Relaxed crystal structures

Cu3TaS4 (P-43m), relaxed in HSEsol:
{"group": "P-43m", "cell": {"a": 5.482}, "sites": [["Ta", "1a", 0, 0, 0], ["Cu", "3d", 0.5, 0, 0], ["S", "4e", 0.2408, 0.2408, 0.2408]]}
